Relaxed crystal structures

Fe2TiO5 (C2/c), relaxed in r2SCAN+U:
{"group": "C2/c", "cell": {"a": 10.143, "b": 5.028, "c": 7.053, "beta": 111.07}, "sites": [["Ti", "4a", 0, 0, 0], ["Fe", "8f", 0.1353, 0.5047, 0.2282], ["O", "4e", 0, 0.1865, 0.25], ["O", "8f", 0.0823, 0.3333, 0.9505], ["O", "8f", 0.1849, 0.1523, 0.6503]]}
